Relaxed structures from a DFT study of the aqueous equilibrium [Ni(C2H8N2)(H2O)4]²⁺ ⇌ [Ni(C2H8N2)(OH)(H2O)3]⁺ + H⁺; ligand, in any protonation state: ethylenediamine

They can include metastable forms and fragments. Learned potentials proposed many of the starting structures.

A dissolved species (2 C, 16 H, 2 N, 1 Ni and 4 O atoms, charge +2, triplet), relaxed in B3LYP-D4 in a continuum of water:
25
pbc="F F F"
Ni 0.33 -0.6 -0.188
N 0.879 1.401 0.008
C -0.366 2.201 0.034
C -1.41 1.462 0.858
N -1.569 0.093 0.317
H 1.398 1.526 0.881
H 1.498 1.718 -0.74
H -0.197 3.209 0.443
H -0.717 2.312 -1.004
H -1.069 1.374 1.902
H -2.362 2.016 0.859
H -2.154 0.111 -0.522
H -2.051 -0.507 0.99
O 2.269 -1.306 -0.689
O -0.314 -2.606 -0.432
O 0.017 -0.364 -2.28
O 0.851 -1.013 1.835
H 2.604 -0.947 -1.527
H 2.946 -1.085 -0.029
H -1.034 -2.889 0.155
H 0.392 -3.261 -0.306
H -0.558 -1.059 -2.641
H -0.407 0.472 -2.535
H 0.496 -0.379 2.48
H 0.53 -1.88 2.131

A dissolved species (2 C, 18 H, 2 N, 1 Ni and 5 O atoms, charge +2, triplet), relaxed in B3LYP-D4 in a continuum of water:
28
pbc="F F F"
Ni 0.737 0.325 -0.821
N 0.722 -0.411 1.133
C -0.39 -0.213 2.096
C -1.551 -1.179 1.903
N -2.328 -0.928 0.677
H 0.933 -1.412 1.075
H 1.565 0.006 1.537
H -0.74 0.828 2.022
H -0.012 -0.356 3.121
H -2.189 -1.113 2.801
H -1.164 -2.21 1.858
H -3.075 -1.621 0.594
H -2.794 -0.019 0.738
O -0.588 1.933 -0.493
O -0.765 -0.943 -1.417
O 2.172 -1.12 -1.402
O 2.352 1.609 -0.329
O 0.932 1.083 -2.8
H 2.219 2.149 0.468
H -1.45 -0.963 -0.629
H 1.079 0.391 -3.465
H 1.852 -2.034 -1.324
H -1.522 1.672 -0.452
H 2.996 -1.093 -0.889
H -0.425 2.412 0.336
H 2.526 2.246 -1.041
H -1.245 -0.612 -2.191
H 0.153 1.574 -3.107

A dissolved species (2 C, 16 H, 2 N, 1 Ni and 4 O atoms, charge +2, triplet), relaxed in B3LYP-D4 in a continuum of water:
25
pbc="F F F"
Ni 0.07 0.037 0.667
N 0.724 1.034 -1.041
C 0.511 0.132 -2.195
C -0.812 -0.599 -2.013
N -0.814 -1.269 -0.693
H 1.703 1.324 -0.985
H 0.18 1.893 -1.159
H 0.518 0.68 -3.15
H 1.34 -0.592 -2.214
H -0.972 -1.313 -2.836
H -1.644 0.123 -2.025
H -0.262 -2.13 -0.733
H -1.762 -1.547 -0.432
O -0.58 -1.067 2.36
O 1.847 -1.135 0.742
O 0.958 1.38 2.054
O -1.668 1.258 0.81
H -1.422 -1.538 2.249
H -0.692 -0.526 3.158
H 2.012 -1.493 1.63
H 2.661 -0.663 0.505
H 0.646 2.294 1.955
H 1.925 1.432 1.983
H -2.127 1.408 -0.033
H -2.34 0.877 1.398

A dissolved species (2 C, 16 H, 2 N, 1 Ni and 4 O atoms, charge +2, triplet), relaxed in B3LYP-D4 in a continuum of water:
25
pbc="F F F"
Ni -0.109 0.559 -0.369
N 1.218 -1.045 -0.269
C 0.97 -1.75 1.008
C -0.53 -1.789 1.268
N -1.064 -0.41 1.208
H 2.197 -0.762 -0.342
H 1.044 -1.673 -1.059
H 1.384 -2.77 1.001
H 1.473 -1.186 1.808
H -1.03 -2.379 0.483
H -0.74 -2.269 2.236
H -0.856 0.087 2.078
H -2.082 -0.421 1.118
O -1.302 -0.414 -1.839
O 1.063 1.73 0.97
O -1.527 2.136 -0.43
O 0.862 1.539 -1.985
H 1.995 1.467 1.043
H -1.839 2.437 0.439
H -1.423 -1.367 -1.693
H 1.813 1.675 -1.846
H 0.795 1.048 -2.82
H -1.193 2.934 -0.871
H 1.083 2.672 0.736
H -2.201 -0.049 -1.874

A dissolved species (2 C, 12 H, 2 N, 1 Ni and 2 O atoms, charge +2, singlet), relaxed in B3LYP-D4 in a continuum of water:
19
pbc="F F F"
Ni -0.442 0.514 -0.566
N 0.504 0.826 1.059
C 1.291 -0.38 1.437
C 0.425 -1.571 1.084
N -0.057 -1.332 -0.304
H -0.203 1.029 1.777
H 1.104 1.657 1.004
H 2.214 -0.38 0.841
H 1.557 -0.357 2.504
H 0.972 -2.522 1.151
H -0.455 -1.621 1.741
H 0.671 -1.583 -0.985
H -0.868 -1.92 -0.523
O -0.849 2.389 -0.758
O -1.422 0.192 -2.202
H -0.137 3.033 -0.597
H -2.188 -0.402 -2.106
H -0.89 -0.181 -2.928
H -1.226 2.611 -1.627

A dissolved species (2 C, 14 H, 2 N, 1 Ni and 3 O atoms, charge +2, singlet), relaxed in B3LYP-D4 in a continuum of water:
22
pbc="F F F"
Ni 1.305 0.072 -0.364
N -1.395 0.067 1.788
C -1.773 0.331 0.371
C -1.457 -0.838 -0.547
N -0.037 -1.285 -0.49
H -1.82 -0.797 2.149
H -0.326 -0.006 1.853
H -2.85 0.538 0.328
H -1.233 1.237 0.062
H -2.104 -1.698 -0.315
H -1.673 -0.518 -1.575
H 0.157 -1.856 -1.319
H 0.095 -1.915 0.308
O 2.73 1.379 -0.22
O 1.34 0.228 -2.295
O 1.267 -0.009 1.475
H 2.836 1.616 0.719
H 1.63 -0.861 1.769
H 1.925 0.915 -2.66
H 2.603 2.215 -0.702
H 0.48 0.35 -2.734
H -1.701 0.835 2.397

A dissolved species (2 C, 12 H, 2 N, 1 Ni and 2 O atoms, charge +2, singlet), relaxed in B3LYP-D4 in a continuum of water:
19
pbc="F F F"
Ni -0.423 0.475 -0.601
N 0.584 0.802 0.984
C 1.329 -0.421 1.391
C 0.414 -1.588 1.091
N -0.08 -1.375 -0.297
H -0.091 1.067 1.713
H 1.22 1.601 0.877
H 2.243 -0.476 0.781
H 1.613 -0.372 2.452
H 0.926 -2.557 1.181
H -0.457 -1.583 1.762
H 0.638 -1.661 -0.976
H -0.904 -1.955 -0.489
O -0.704 2.353 -0.954
O -1.526 0.129 -2.146
H -1.637 2.63 -0.944
H -1.589 -0.777 -2.495
H -1.33 0.699 -2.912
H -0.226 3.008 -0.417

A dissolved species (2 C, 14 H, 2 N, 1 Ni and 3 O atoms, charge +2, singlet), relaxed in B3LYP-D4 in a continuum of water:
22
pbc="F F F"
Ni 1.277 0.085 -0.351
N -1.438 0.152 1.779
C -1.797 0.42 0.358
C -1.504 -0.762 -0.552
N -0.095 -1.241 -0.482
H -0.372 0.048 1.854
H -1.727 0.931 2.382
H -2.868 0.656 0.305
H -1.23 1.309 0.049
H -2.172 -1.605 -0.318
H -1.707 -0.444 -1.583
H 0.088 -1.83 -1.303
H 0.017 -1.866 0.323
O 2.642 1.456 -0.192
O 1.387 0.272 -2.274
O 1.221 0.005 1.488
H 3.437 1.341 -0.742
H 1.572 -0.85 1.784
H 1.571 1.177 -2.582
H 2.95 1.483 0.731
H 0.64 -0.041 -2.813
H -1.891 -0.697 2.14

A dissolved species (2 C, 12 H, 2 N, 1 Ni and 2 O atoms, charge +2, singlet), relaxed in B3LYP-D4 in a continuum of water:
19
pbc="F F F"
Ni -0.016 -0.557 0.681
N 1.224 -0.186 -0.719
C 0.894 1.114 -1.366
C -0.617 1.178 -1.43
N -1.101 0.816 -0.07
H 2.191 -0.196 -0.379
H 1.149 -0.951 -1.402
H 1.291 1.917 -0.727
H 1.36 1.188 -2.359
H -1.008 0.431 -2.135
H -0.982 2.171 -1.726
H -1.034 1.625 0.561
H -2.091 0.547 -0.087
O 1.156 -1.877 1.459
O -1.272 -0.946 2.099
H 1.642 -2.469 0.859
H 0.702 -2.454 2.099
H -2.201 -1.066 1.831
H -1.287 -0.283 2.812

A dissolved species (2 C, 12 H, 2 N, 1 Ni and 2 O atoms, charge +2, singlet), relaxed in B3LYP-D4 in a continuum of water:
19
pbc="F F F"
Ni -0.753 -0.385 0.032
N 0.387 0.343 -1.311
C 1.747 0.593 -0.76
C 1.538 1.099 0.651
N 0.572 0.162 1.286
H 0.428 -0.257 -2.142
H -0.043 1.226 -1.616
H 2.299 1.308 -1.386
H 2.287 -0.365 -0.755
H 2.476 1.145 1.223
H 1.079 2.098 0.642
H 0.152 0.574 2.126
H 1.052 -0.693 1.595
O -2.05 -0.859 -1.319
O -1.809 -1.119 1.473
H -1.735 -1.444 -2.031
H -2.898 -1.232 -1.022
H -2.529 -1.728 1.232
H -2.2 -0.468 2.083

A dissolved species with 12 outer waters (2 C, 40 H, 2 N, 1 Ni and 16 O atoms, charge +2, triplet), relaxed in B3LYP-D4 in a continuum of water:
61
pbc="F F F"
Ni 0.78 -0.524 0.009
N 1.51 -0.01 -1.882
C 1.525 -1.237 -2.706
C 0.307 -2.088 -2.369
N 0.282 -2.333 -0.912
H 2.445 0.4 -1.831
H 0.918 0.702 -2.317
H 1.541 -1.007 -3.783
H 2.444 -1.796 -2.47
H 0.327 -3.027 -2.945
H -0.613 -1.549 -2.637
H 0.977 -3.04 -0.66
H -0.625 -2.699 -0.621
O 0.005 -1.167 1.907
O 2.69 -1.34 0.504
O 1.358 1.344 0.888
O -1.152 0.236 -0.411
H -0.941 -1.474 1.862
H -0.016 -0.401 2.524
H 2.606 -1.952 1.272
H 3.319 -0.634 0.774
H 1.31 2.079 0.222
H 2.318 1.285 1.108
H -1.367 0.862 -1.139
H -1.622 0.588 0.384
O -2.304 1.973 -2.208
H -2.933 1.485 -2.761
H -2.833 2.342 -1.452
O 1.529 3.255 -1.01
H 1.401 4.189 -0.79
H 0.998 3.084 -1.835
O -3.659 2.752 0.002
H -3.295 2.165 0.705
H -3.505 3.655 0.318
O 4.04 2.182 -1.375
H 4.7 2.838 -1.642
H 3.189 2.677 -1.294
O -2.616 -1.786 1.838
H -2.905 -1.951 0.912
H -3.003 -2.493 2.405
O -3.613 -3.706 3.547
H -4.58 -3.695 3.632
H -3.402 -4.618 3.29
O 0.141 2.567 -3.197
H -0.795 2.44 -2.908
H 0.109 3.203 -3.927
O -0.148 1.321 3.128
H 0.219 1.707 3.938
H 0.47 1.55 2.391
O 4.061 0.968 1.032
H 4.224 1.454 0.181
H 4.717 1.282 1.671
O 1.978 -2.911 2.651
H 1.144 -2.405 2.499
H 1.768 -3.828 2.417
O -3.122 -1.695 -0.872
H -2.815 -2.404 -1.457
H -2.386 -1.041 -0.851
O -2.563 0.99 1.843
H -1.798 1.203 2.423
H -2.74 0.033 1.988

A dissolved species (2 C, 15 H, 2 N, 1 Ni and 4 O atoms, charge +1, triplet), relaxed in B3LYP-D4 in a continuum of water:
24
pbc="F F F"
Ni 0.553 0.156 -0.428
N 0.049 -0.425 1.523
C -1.383 -0.119 1.731
C -2.152 -0.447 0.458
N -1.528 0.261 -0.678
H 0.21 -1.431 1.619
H 0.62 0.024 2.242
H -1.47 0.956 1.953
H -1.804 -0.673 2.585
H -2.095 -1.528 0.256
H -3.216 -0.183 0.577
H -1.84 -0.135 -1.567
H -1.813 1.244 -0.683
O 0.64 2.222 0.155
O 0.565 -1.877 -1.309
O 2.662 -0.015 0.027
O 1.103 0.47 -2.345
H 1.286 2.381 0.862
H 0.955 2.757 -0.592
H 1.354 -2.386 -1.067
H 0.835 -1.32 -2.085
H 2.912 -0.869 0.417
H 3.162 0.036 -0.805
H 0.397 0.901 -2.847

A dissolved species (2 C, 13 H, 2 N, 1 Ni and 3 O atoms, charge +1, triplet), relaxed in B3LYP-D4 in a continuum of water:
21
pbc="F F F"
Ni 0.62 0.279 0.815
N -1.439 0.612 0.616
C -1.849 -0.008 -0.663
C -0.77 0.25 -1.707
N 0.532 -0.225 -1.185
H -1.995 0.245 1.391
H -1.611 1.62 0.591
H -1.956 -1.091 -0.495
H -2.819 0.377 -1.015
H -0.683 1.332 -1.894
H -1.032 -0.239 -2.658
H 0.605 -1.241 -1.286
H 1.304 0.174 -1.724
O 0.21 -1.683 1.549
O 1.158 2.102 1.158
O 2.656 -0.263 1.17
H 2.996 -0.997 0.634
H 0.421 2.723 1.081
H 0.949 -2.308 1.475
H -0.549 -2.141 1.152
H 3.254 0.481 0.994

A dissolved species (2 C, 17 H, 2 N, 1 Ni and 5 O atoms, charge +1, triplet), relaxed in B3LYP-D4 in a continuum of water:
27
pbc="F F F"
Ni 0.56 -0.07 -0.963
N 0.92 0.506 1.024
C -0.1 1.081 1.93
C -1.038 0.045 2.535
N -1.941 -0.575 1.552
H 1.388 -0.27 1.501
H 1.649 1.209 0.878
H 0.397 1.601 2.766
H -0.675 1.836 1.373
H -0.443 -0.755 3.006
H -1.602 0.544 3.343
H -2.549 0.136 1.137
H -2.562 -1.236 2.024
O 1.434 1.627 -1.622
O -0.627 -1.697 -0.422
O -1.136 1.291 -1.214
O 0.311 -0.777 -2.987
O 2.314 -1.292 -0.868
H -1.173 -1.329 0.382
H 1.753 1.524 -2.529
H -0.095 -2.429 -0.074
H -1.671 1.06 -1.989
H -0.402 1.86 -1.56
H 0.255 -0.057 -3.635
H -0.51 -1.283 -3.098
H 2.426 -1.798 -1.689
H 3.117 -0.751 -0.8

A dissolved species (2 C, 15 H, 2 N, 1 Ni and 4 O atoms, charge +1, triplet), relaxed in B3LYP-D4 in a continuum of water:
24
pbc="F F F"
Ni -0.482 0.495 0.094
N 0.612 -0.967 1.12
C 1.052 -1.96 0.117
C 1.501 -1.23 -1.142
N 0.412 -0.34 -1.6
H 1.423 -0.536 1.57
H 0.076 -1.42 1.863
H 0.194 -2.61 -0.113
H 1.866 -2.598 0.497
H 2.377 -0.604 -0.918
H 1.795 -1.955 -1.918
H 0.766 0.353 -2.262
H -0.3 -0.879 -2.099
O -1.463 2.048 -1.035
O 1.144 1.89 0.334
O -1.554 1.243 1.889
O -2.252 -0.495 0.098
H -2.122 -1.44 0.26
H 1.196 2.533 -0.392
H -1.588 2.865 -0.525
H -1.184 0.912 2.722
H -2.153 0.522 1.552
H -2.362 1.748 -1.247
H 1.048 2.428 1.136

A dissolved species (2 C, 11 H, 2 N, 1 Ni and 2 O atoms, charge +1, singlet), relaxed in B3LYP-D4 in a continuum of water:
18
pbc="F F F"
Ni -0.028 -0.101 -1.036
N -1.179 -0.318 0.513
C -0.523 0.277 1.705
C 0.955 -0.035 1.584
N 1.36 0.342 0.203
H -1.32 -1.325 0.654
H -2.113 0.081 0.372
H -0.95 -0.115 2.639
H -0.689 1.364 1.673
H 1.554 0.503 2.333
H 1.132 -1.114 1.702
H 1.51 1.355 0.141
H 2.252 -0.094 -0.048
O -1.465 -0.604 -2.251
O 1.028 0.092 -2.532
H -1.173 -0.462 -3.169
H -2.305 -0.12 -2.16
H 1.955 0.275 -2.322

A dissolved species (2 C, 11 H, 2 N, 1 Ni and 2 O atoms, charge +1, singlet), relaxed in B3LYP-D4 in a continuum of water:
18
pbc="F F F"
Ni 0.499 -0.131 -0.908
N 0.351 -1.201 0.67
C -0.261 -0.41 1.77
C -1.339 0.449 1.139
N -0.719 1.109 -0.038
H -0.244 -2.004 0.437
H 1.255 -1.589 0.957
H -0.663 -1.067 2.555
H 0.526 0.221 2.208
H -2.166 -0.18 0.776
H -1.745 1.185 1.848
H -0.173 1.924 0.264
H -1.435 1.468 -0.676
O 1.66 -1.274 -1.765
O 0.558 0.956 -2.523
H 1.925 -2.027 -1.22
H 1.294 0.659 -3.086
H 0.677 1.914 -2.408

A dissolved species with 12 outer waters (2 C, 39 H, 2 N, 1 Ni and 16 O atoms, charge +1, triplet), relaxed in B3LYP-D4 in a continuum of water:
60
pbc="F F F"
Ni 0.766 0.115 0.698
N 2.137 -0.903 1.931
C 2.923 -1.803 1.064
C 3.248 -1.09 -0.242
N 1.995 -0.608 -0.857
H 2.749 -0.215 2.374
H 1.69 -1.428 2.683
H 2.309 -2.693 0.858
H 3.851 -2.141 1.553
H 3.888 -0.217 -0.043
H 3.803 -1.765 -0.913
H 2.187 0.092 -1.576
H 1.521 -1.378 -1.33
O -0.567 1.248 -0.584
O 2.109 1.807 0.777
O -0.36 0.967 2.345
O -0.53 -1.477 0.617
H -0.386 -1.978 -0.204
H 2.273 2.155 -0.136
H -0.33 2.204 -0.672
H -0.365 0.37 3.141
H -1.298 1.053 2.059
H -1.448 1.261 -0.142
H 1.691 2.549 1.259
O -3.066 -1.411 0.625
H -2.022 -1.446 0.657
H -3.378 -1.964 1.357
O -0.003 3.944 -0.589
H -0.727 4.538 -0.836
H 0.083 4.004 0.39
O 2.359 2.91 -1.712
H 2.137 2.302 -2.458
H 1.534 3.403 -1.527
O -3.052 -0.536 -3.806
H -3.26 -1.2 -3.104
H -3.685 0.185 -3.67
O -0.466 -0.095 -2.96
H -1.375 -0.134 -3.341
H -0.562 0.39 -2.104
O -0.414 -0.783 4.394
H 0.369 -0.764 4.964
H -0.338 -1.625 3.869
O -3.35 -2.458 -1.854
H -3.349 -2.108 -0.923
H -4.066 -3.109 -1.897
O -0.218 -2.91 2.741
H -0.349 -2.399 1.865
H -0.958 -3.532 2.798
O 1.741 1.234 -3.837
H 0.928 0.716 -3.606
H 2.425 0.569 -4.005
O -2.77 1.196 1.043
H -3.547 1.772 1.089
H -3.093 0.263 0.928
O -0.533 -2.76 -2.107
H -0.42 -1.846 -2.454
H -1.507 -2.843 -2.034
O 0.418 3.573 2.116
H 0.594 4.098 2.91
H 0.065 2.702 2.418
